Relaxed structures: F-43m ScPdSb(100) on Pm-3m BaSnO3(100)

4 cells of ScPdSb(100) on 5 of BaSnO3(100), with [01-1] along [012]; the film is strained by +3.0% and +3.0% in the plane and −2.8% along its normal. The learned potential PET-MAD placed the film on the substrate, for up to three pairs of terminations. DFT then relaxed up to 6 Å on each side of the interface, with the rest of the substrate held and the rest of the film rigid, and the same atoms of each slab alone.

The interface (25 Ba, 75 O, 28 Pd, 28 Sb, 28 Sc and 25 Sn atoms), relaxed in r2SCAN+rVV10:
209
Lattice="4.1233 8.2465 0 -8.2465 4.1233 0 0 0 53.76" pbc="T T F"
O -2.065 2.06 6.54
O -6.188 6.183 6.54
O -2.065 6.183 6.54
O 2.059 6.183 6.54
O -2.065 10.307 6.54
Ba -8.245 4.122 6.664
Ba -4.122 4.122 6.664
Ba 0.001 4.122 6.664
Ba -4.122 8.245 6.664
Ba 0.001 8.245 6.664
Sn -2.063 2.059 8.579
O 0 2.06 8.6
O -6.184 4.122 8.6
O -2.061 4.122 8.6
Sn -6.186 6.183 8.579
O -4.123 6.183 8.6
Sn -2.063 6.183 8.579
O 0 6.183 8.6
Sn 2.061 6.183 8.579
O -6.184 8.245 8.6
O -2.061 8.245 8.6
O 2.062 8.245 8.6
O -4.123 10.307 8.6
Sn -2.063 10.306 8.579
O 0 10.307 8.6
O -2.063 2.062 10.649
O -6.186 6.185 10.649
O -2.063 6.185 10.649
O 2.061 6.185 10.649
O -2.063 10.309 10.649
Ba -4.126 4.12 10.678
Ba -0.003 4.12 10.678
Ba -4.126 8.244 10.678
Ba -0.002 8.244 10.678
Ba 4.121 8.244 10.678
O -4.123 2.062 12.713
Sn -2.062 2.062 12.713
O 0 2.062 12.713
O -6.185 4.123 12.713
O -2.062 4.123 12.713
O 2.062 4.123 12.713
Sn -6.185 6.185 12.713
O -4.123 6.185 12.713
Sn -2.062 6.185 12.713
O 0 6.185 12.713
Sn 2.062 6.185 12.713
O -2.062 8.247 12.713
O 2.062 8.246 12.713
O -4.123 10.308 12.713
Sn -2.062 10.308 12.713
Ba 0 0 14.774
O -2.062 2.062 14.774
Ba -4.123 4.123 14.774
Ba 0 4.123 14.774
O -6.185 6.185 14.774
O -2.062 6.185 14.774
O 2.062 6.185 14.774
Ba -4.123 8.246 14.774
Ba 0 8.246 14.774
O -2.062 10.308 14.774
O -4.123 2.062 16.836
Sn -2.062 2.062 16.836
O 0 2.062 16.836
O -6.185 4.123 16.836
O -2.062 4.123 16.836
O 2.062 4.123 16.836
Sn -6.185 6.185 16.836
O -4.123 6.185 16.836
Sn -2.062 6.185 16.836
O 0 6.185 16.836
Sn 2.062 6.185 16.836
O -2.062 8.247 16.836
O 2.062 8.246 16.836
O -4.123 10.308 16.836
Sn -2.062 10.308 16.836
Ba 0 0 18.898
O -2.062 2.062 18.898
Ba -4.123 4.123 18.898
Ba 0 4.123 18.898
O -6.185 6.185 18.898
O -2.062 6.185 18.898
O 2.062 6.185 18.898
Ba -4.123 8.246 18.898
Ba 0 8.246 18.898
O -2.062 10.308 18.898
O 0.024 2.03 20.873
Sn -2.071 2.06 20.923
O -2.064 4.162 20.889
O -6.173 8.245 20.924
O -2.094 8.244 20.947
O 2.04 8.22 20.939
O -0.047 10.29 20.95
Sn -6.176 6.164 20.984
O -4.12 6.194 21.001
Sn -2.051 6.202 20.954
O 0.011 6.192 20.97
Sn 2.069 6.182 20.957
O -4.117 10.333 20.966
Sn -2.083 10.298 20.989
O -6.151 4.1 21.064
Ba -0.028 4.026 22.833
O -2.053 2.127 22.882
Ba -0.072 0.144 23.038
Ba -4.032 4.072 23.001
O 2.163 6.063 23.047
Ba -4.195 8.227 22.954
Ba 0.068 8.335 22.974
O -1.99 6.219 23.053
O -6.281 6.302 23.07
O -2.137 10.049 23.172
O -6.238 4.137 24.662
O -4.031 6.281 24.785
O 1.995 8.119 24.777
O -3.978 2.199 24.974
O -0.094 5.792 24.974
O -0.456 2.401 25.111
Sn 1.998 6.142 25.082
Sn -2.069 6.348 25.088
O 1.831 4.064 25.173
Sn -6.004 6.081 25.239
Sn -1.926 10.447 25.187
O -1.502 8.238 25.656
O -4.194 10.253 25.669
Sn -2.228 1.591 25.797
Sc -0.014 4.031 26.144
O -2.091 4.585 26.165
Sc -0.932 8.455 27.644
Sc -4.371 10.293 27.685
Sb -5.704 3.231 27.944
Sc -3.022 4.548 27.896
Pd -6.125 6.031 27.9
Sb -3.766 7.407 28.029
Sb 0.861 6.046 28.14
Pd 1.947 8.446 28.068
Sb -0.695 2.287 28.414
Pd -3.697 2.247 29.5
Pd -7.8 4.194 29.492
Pd -1.621 6.372 29.484
Pd -5.722 8.472 29.577
Sc -1.612 1.155 31.009
Sc -5.723 3.219 31.018
Sb -2.625 4.288 30.997
Sc 0.448 5.299 31.038
Sb -6.719 6.322 30.978
Sc -3.677 7.364 31.029
Sb -0.548 8.409 30.97
Sb -4.668 10.474 31.013
Pd -0.56 3.23 32.551
Pd -4.683 5.292 32.551
Pd 1.502 7.353 32.551
Pd -2.622 9.415 32.551
Sb -1.591 1.168 34.088
Sb -5.714 3.23 34.088
Sc -2.622 4.261 34.088
Sb 0.471 5.292 34.088
Sc -6.745 6.322 34.088
Sb -3.652 7.353 34.088
Sc -0.56 8.384 34.088
Sc -4.683 10.446 34.088
Pd -3.652 2.199 35.625
Pd -7.776 4.261 35.625
Pd -1.591 6.322 35.625
Pd -5.714 8.384 35.625
Sc -1.591 1.168 37.162
Sc -5.714 3.23 37.162
Sb -2.622 4.261 37.162
Sc 0.471 5.292 37.162
Sb -6.745 6.322 37.162
Sc -3.652 7.353 37.162
Sb -0.56 8.384 37.162
Sb -4.683 10.446 37.162
Pd -0.56 3.23 38.7
Pd -4.683 5.292 38.7
Pd 1.502 7.353 38.7
Pd -2.622 9.415 38.7
Sb -1.591 1.168 40.237
Sb -5.714 3.23 40.237
Sc -2.622 4.261 40.237
Sb 0.471 5.292 40.237
Sc -6.745 6.322 40.237
Sb -3.652 7.353 40.237
Sc -0.56 8.384 40.237
Sc -4.683 10.446 40.237
Pd -3.652 2.199 41.774
Pd -7.776 4.261 41.774
Pd -1.591 6.322 41.774
Pd -5.714 8.384 41.774
Sc -1.592 1.173 43.314
Sc -5.708 3.231 43.314
Sb -2.617 4.265 43.279
Sc 0.477 5.293 43.314
Sb -6.743 6.321 43.277
Sc -3.654 7.357 43.314
Sb -0.558 8.383 43.277
Sb -4.678 10.45 43.279
Pd -0.558 3.233 44.795
Pd -4.68 5.295 44.796
Pd 1.505 7.357 44.796
Pd -2.62 9.418 44.795
Sc -2.671 4.146 46.269
Sc -6.677 6.45 46.264
Sc -0.492 8.511 46.264
Sc -4.733 10.331 46.269
Sb -1.71 1.237 46.444
Sb -5.574 3.169 46.445
Sb 0.611 5.23 46.445
Sb -3.771 7.422 46.444
Pd -7.766 4.268 47.333
Pd -1.581 6.33 47.333

The strained slab of F-43m ScPdSb(100) alone (28 Pd, 28 Sb and 28 Sc atoms), relaxed in r2SCAN+rVV10:
84
Lattice="4.1233 8.2465 0 -8.2465 4.1233 0 0 0 33.6" pbc="T T F"
Pd -4.721 5.274 6.55
Pd 1.464 7.335 6.55
Sb -1.564 1.283 7.498
Sb -5.819 3.081 7.498
Sb 0.366 5.143 7.498
Sb -3.626 7.468 7.498
Sc -2.587 4.206 7.674
Sc -6.858 6.341 7.674
Sc -0.673 8.403 7.674
Sc -4.648 10.391 7.674
Pd -3.691 2.181 9.162
Pd -7.815 4.243 9.162
Pd -1.63 6.305 9.162
Pd -5.753 8.366 9.162
Sc -1.629 1.152 10.633
Sc -5.752 3.213 10.632
Sc 0.433 5.274 10.632
Sc -3.69 7.337 10.633
Sb -2.664 4.245 10.673
Sb -6.779 6.303 10.673
Sb -0.594 8.365 10.673
Sb -4.725 10.43 10.673
Pd -0.597 3.213 12.185
Pd -4.72 5.275 12.185
Pd 1.465 7.337 12.185
Pd -2.659 9.398 12.185
Sb -1.628 1.152 13.723
Sb -5.751 3.213 13.723
Sc -2.659 4.244 13.723
Sb 0.434 5.275 13.723
Sc -6.782 6.306 13.723
Sb -3.689 7.337 13.723
Sc -0.597 8.368 13.723
Sc -4.72 10.429 13.723
Pd -3.69 2.183 15.26
Pd -7.813 4.244 15.26
Pd -1.628 6.306 15.26
Pd -5.751 8.368 15.26
Sc -1.628 1.152 16.797
Sc -5.751 3.213 16.797
Sb -2.659 4.244 16.797
Sc 0.434 5.275 16.797
Sb -6.782 6.306 16.797
Sc -3.689 7.337 16.797
Sb -0.597 8.368 16.797
Sb -4.72 10.429 16.797
Pd -0.597 3.213 18.334
Pd -4.72 5.275 18.334
Pd 1.465 7.337 18.334
Pd -2.659 9.398 18.334
Sb -1.628 1.152 19.871
Sb -5.751 3.213 19.871
Sc -2.659 4.244 19.871
Sb 0.434 5.275 19.871
Sc -6.782 6.306 19.871
Sb -3.689 7.337 19.871
Sc -0.597 8.368 19.871
Sc -4.72 10.429 19.871
Pd -3.69 2.183 21.408
Pd -7.813 4.244 21.408
Pd -1.628 6.306 21.408
Pd -5.751 8.368 21.408
Sc -1.629 1.156 22.949
Sc -5.745 3.215 22.948
Sb -2.654 4.248 22.913
Sc 0.44 5.276 22.948
Sb -6.779 6.304 22.912
Sc -3.691 7.341 22.949
Sb -0.595 8.366 22.912
Sb -4.715 10.433 22.913
Pd -0.595 3.217 24.429
Pd -4.717 5.279 24.431
Pd 1.468 7.34 24.431
Pd -2.657 9.402 24.429
Sc -2.708 4.13 25.904
Sc -6.714 6.433 25.898
Sc -0.529 8.495 25.898
Sc -4.77 10.315 25.904
Sb -1.747 1.22 26.079
Sb -5.611 3.152 26.079
Sb 0.574 5.214 26.079
Sb -3.808 7.405 26.079
Pd -7.803 4.252 26.967
Pd -1.618 6.314 26.967

The interface (25 Ba, 75 O, 28 Pd, 28 Sb, 28 Sc and 25 Sn atoms), relaxed in r2SCAN+rVV10:
209
Lattice="4.1233 8.2465 0 -8.2465 4.1233 0 0 0 56" pbc="T T F"
Sn -2.063 2.06 7.387
O -0.001 2.059 7.368
O -6.182 4.122 7.368
O -2.059 4.122 7.368
Sn -6.187 6.184 7.387
O -4.124 6.182 7.368
Sn -2.063 6.184 7.387
O -0.001 6.182 7.368
Sn 2.06 6.184 7.387
O -6.182 8.245 7.368
O -2.059 8.245 7.368
O 2.064 8.245 7.368
O -4.124 10.306 7.368
Sn -2.063 10.307 7.387
O -0.001 10.306 7.368
O -2.062 2.061 9.413
Ba -4.125 4.12 9.359
Ba -0.002 4.12 9.359
O -6.185 6.184 9.413
O -2.062 6.184 9.413
O 2.062 6.184 9.413
Ba -4.125 8.243 9.359
Ba -0.002 8.243 9.359
Ba 4.122 8.243 9.359
O -2.062 10.307 9.413
O -4.123 2.061 11.469
Sn -2.061 2.06 11.475
O 0.001 2.061 11.469
O -6.183 4.122 11.47
O -2.059 4.122 11.47
Sn -6.184 6.183 11.475
O -4.123 6.184 11.469
Sn -2.061 6.183 11.475
O 0.001 6.184 11.469
Sn 2.062 6.183 11.475
O -6.183 8.245 11.47
O -2.059 8.245 11.47
O 2.064 8.245 11.47
O -4.122 10.308 11.469
Sn -2.061 10.306 11.475
Ba 0 0 13.529
O -2.062 2.062 13.529
Ba -4.123 4.123 13.529
Ba 0 4.123 13.529
O -6.185 6.185 13.529
O -2.062 6.185 13.529
O 2.062 6.185 13.529
Ba -4.123 8.246 13.529
Ba 0 8.246 13.529
O -2.062 10.308 13.529
O -4.123 2.062 15.591
Sn -2.062 2.062 15.591
O 0 2.062 15.591
O -6.185 4.123 15.591
O -2.062 4.123 15.591
O 2.062 4.123 15.591
Sn -6.185 6.185 15.591
O -4.123 6.185 15.591
Sn -2.062 6.185 15.591
O 0 6.185 15.591
Sn 2.062 6.185 15.591
O -2.062 8.247 15.591
O 2.062 8.246 15.591
O -4.123 10.308 15.591
Sn -2.062 10.308 15.591
Ba 0 0 17.653
O -2.062 2.062 17.653
Ba -4.123 4.123 17.653
Ba 0 4.123 17.653
O -6.185 6.185 17.653
O -2.062 6.185 17.653
O 2.062 6.185 17.653
Ba -4.123 8.246 17.653
Ba 0 8.246 17.653
O -2.062 10.308 17.653
O -4.123 2.062 19.714
Sn -2.062 2.062 19.714
O 0 2.062 19.714
O -6.185 4.123 19.714
O -2.062 4.123 19.714
O 2.062 4.123 19.714
Sn -6.185 6.185 19.714
O -4.123 6.185 19.714
Sn -2.062 6.185 19.714
O 0 6.185 19.714
Sn 2.062 6.185 19.714
O -2.062 8.247 19.714
O 2.062 8.246 19.714
O -4.123 10.308 19.714
Sn -2.062 10.308 19.714
Ba -4.074 4.125 21.743
Ba -4.131 8.236 21.746
Ba 4.076 8.259 21.737
O -2.078 2.041 21.802
Ba -0.009 4.126 21.766
O -6.173 6.141 21.782
O 2.121 6.142 21.796
O -2.111 6.256 21.79
Ba 0.03 8.229 21.759
O -2.045 10.34 21.77
O -2.062 4.118 23.716
O 0.014 6.189 23.733
Sn -6.167 6.146 23.807
Sn -2.047 6.181 23.849
O 2.059 8.263 23.81
Sn -2.068 10.311 23.763
Sn -2.054 2.074 23.897
O 0.065 2.053 23.902
O -4.151 6.157 23.911
Sn 2.067 6.187 23.864
O -4.094 10.31 23.926
O -6.175 8.19 23.983
O -2.075 8.289 23.997
O -0.055 10.293 24.034
O -6.151 4.099 24.109
O -1.985 6.082 25.84
O -1.996 2.167 25.898
Ba 0.005 4.194 25.88
O 1.923 6.255 25.874
Ba 0.032 8.182 25.901
Ba 4.07 8.261 25.881
Ba -3.904 4.17 25.991
Ba -4.182 8.125 25.963
O -6.043 5.983 26.664
O -3.136 10.101 27.149
Pd 2.371 6.697 28.062
Sc -6.174 5.919 28.576
Sc -3.187 9.861 28.995
Sb -4.336 2.365 29.208
Sb -2.247 6.704 29.15
Sb -0.504 0.478 29.29
Sb 1.484 4.534 29.285
Sc -1.459 3.503 29.482
Sc 0.605 7.663 29.549
Pd -4.097 4.944 29.866
Pd -6.523 3.613 30.726
Pd -4.48 7.714 30.651
Pd -2.407 1.462 31.003
Pd -0.413 5.591 30.983
Sc -4.532 2.554 32.319
Sc 1.748 4.551 32.329
Sb -5.494 5.649 32.289
Sc -2.499 6.69 32.302
Sb -3.451 9.747 32.26
Sc -0.286 0.434 32.355
Sb -1.399 3.538 32.444
Sb 0.658 7.65 32.462
Pd 0.671 2.524 33.889
Pd -3.453 4.585 33.889
Pd 2.732 6.647 33.889
Pd -1.391 8.709 33.889
Sb -0.36 0.462 35.427
Sb -4.484 2.524 35.427
Sc -1.391 3.555 35.427
Sb 1.701 4.585 35.427
Sc -5.514 5.616 35.427
Sb -2.422 6.647 35.427
Sc 0.671 7.678 35.427
Sc -3.453 9.739 35.427
Pd -2.422 1.493 36.964
Pd -6.545 3.555 36.964
Pd -0.36 5.616 36.964
Pd -4.484 7.678 36.964
Sc -0.36 0.462 38.501
Sc -4.484 2.524 38.501
Sb -1.391 3.555 38.501
Sc 1.701 4.585 38.501
Sb -5.514 5.616 38.501
Sc -2.422 6.647 38.501
Sb 0.671 7.678 38.501
Sb -3.453 9.739 38.501
Pd 0.671 2.524 40.038
Pd -3.453 4.585 40.038
Pd 2.732 6.647 40.038
Pd -1.391 8.709 40.038
Sb -0.36 0.462 41.575
Sb -4.484 2.524 41.575
Sc -1.391 3.555 41.575
Sb 1.701 4.585 41.575
Sc -5.514 5.616 41.575
Sb -2.422 6.647 41.575
Sc 0.671 7.678 41.575
Sc -3.453 9.739 41.575
Pd -2.422 1.493 43.112
Pd -6.545 3.555 43.112
Pd -0.36 5.616 43.112
Pd -4.484 7.678 43.112
Sb -1.386 3.558 44.618
Sb -5.512 5.615 44.616
Sb 0.673 7.676 44.616
Sb -3.448 9.743 44.618
Sc -0.362 0.466 44.653
Sc -4.477 2.525 44.653
Sc 1.708 4.587 44.653
Sc -2.423 6.651 44.653
Pd 0.673 2.527 46.133
Pd -3.45 4.589 46.135
Pd 2.735 6.65 46.135
Pd -1.389 8.712 46.133
Sc -1.441 3.44 47.608
Sc -5.446 5.743 47.602
Sc 0.739 7.805 47.602
Sc -3.502 9.625 47.608
Sb -0.479 0.531 47.783
Sb -4.344 2.462 47.783
Sb 1.841 4.524 47.783
Sb -2.541 6.715 47.783
Pd -6.535 3.562 48.672
Pd -0.351 5.624 48.672
